Relaxed structures: F-43m TiPtSn(110) on F-43m GaSb(110)

1 cell of TiPtSn(110) on 1 of GaSb(110), with [1-10] along [1-10]; the film is strained by −1.1% and −1.1% in the plane and +1.1% along its normal. The learned potential PET-MAD placed the film on the substrate, for up to three pairs of terminations. DFT then relaxed up to 6 Å on each side of the interface, with the rest of the substrate held and the rest of the film rigid, and the same atoms of each slab alone.

The interface (11 Ga, 11 Pt, 11 Sb, 11 Sn and 11 Ti atoms), relaxed in r2SCAN+rVV10:
55
Lattice="4.3202 0 0 0 6.1097 0 0 0 60.48" pbc="T T F"
Sb 2.155 1.736 7.077
Ga 4.313 0.458 7.856
Ga 2.165 3.026 9.414
Sb 0.003 4.568 9.542
Sb 2.163 1.552 11.649
Ga 0.003 0.015 11.685
Ga 2.16 3.055 13.831
Sb 0 4.582 13.831
Ga 0 0 15.991
Sb 2.16 1.527 15.991
Ga 2.16 3.055 18.151
Sb 0 4.582 18.151
Ga 0 0 20.311
Sb 2.16 1.527 20.311
Ga 2.16 3.055 22.471
Sb 0 4.582 22.471
Ga 4.32 0.004 24.621
Sb 2.159 1.525 24.63
Ga 2.159 3.025 26.804
Sb 4.319 4.542 26.754
Ga 4.318 5.964 28.924
Sb 2.158 1.52 28.963
Sn 4.318 4.425 31.121
Ti 4.318 1.362 31.156
Pt 2.158 2.85 31.258
Ti 2.158 4.416 33.332
Pt 4.318 5.95 33.334
Sn 2.158 1.357 33.404
Sn 4.318 4.449 35.547
Ti 4.318 1.371 35.562
Pt 2.158 2.899 35.563
Sn 2.158 1.391 37.757
Ti 2.157 4.425 37.756
Pt 4.318 5.952 37.756
Ti 4.317 1.37 39.964
Pt 2.158 2.897 39.964
Sn 4.318 4.445 39.965
Sn 2.158 1.391 42.173
Ti 2.157 4.425 42.172
Pt 4.318 5.952 42.172
Ti 4.317 1.37 44.38
Pt 2.158 2.897 44.38
Sn 4.318 4.445 44.381
Sn 2.158 1.391 46.588
Ti 2.157 4.425 46.588
Pt 4.318 5.952 46.588
Ti 4.318 1.372 48.768
Pt 2.156 2.899 48.784
Sn 4.318 4.446 48.789
Sn 2.157 1.361 50.945
Ti 2.158 4.432 51.028
Pt 4.317 5.955 50.98
Pt 2.158 2.978 53.046
Ti 4.319 1.505 53.053
Sn 4.315 4.643 53.423

The strained slab of F-43m TiPtSn(110) alone (11 Pt, 11 Sn and 11 Ti atoms), relaxed in r2SCAN+rVV10:
33
Lattice="4.3202 0 0 0 6.1097 0 0 0 35.84" pbc="T T F"
Sn 4.318 4.654 6.623
Ti 4.319 1.461 7.056
Pt 2.159 2.95 7.06
Sn 2.158 1.344 9.148
Ti 2.158 4.397 9.057
Pt 4.318 5.949 9.098
Ti 4.318 1.349 11.316
Pt 2.158 2.872 11.318
Sn 4.318 4.424 11.292
Sn 2.158 1.363 13.506
Ti 2.158 4.397 13.505
Pt 4.319 5.924 13.505
Ti 4.318 1.343 15.713
Pt 2.159 2.87 15.713
Sn 4.319 4.418 15.714
Sn 2.158 1.363 17.922
Ti 2.158 4.397 17.921
Pt 4.319 5.924 17.921
Ti 4.318 1.343 20.129
Pt 2.159 2.87 20.129
Sn 4.319 4.418 20.13
Sn 2.158 1.363 22.338
Ti 2.158 4.397 22.337
Pt 4.319 5.924 22.337
Ti 4.319 1.344 24.517
Pt 2.157 2.871 24.533
Sn 4.318 4.418 24.538
Sn 2.157 1.333 26.695
Pt 4.317 5.927 26.729
Ti 2.159 4.405 26.778
Ti 4.319 1.477 28.802
Pt 2.159 2.95 28.796
Sn 4.315 4.615 29.172
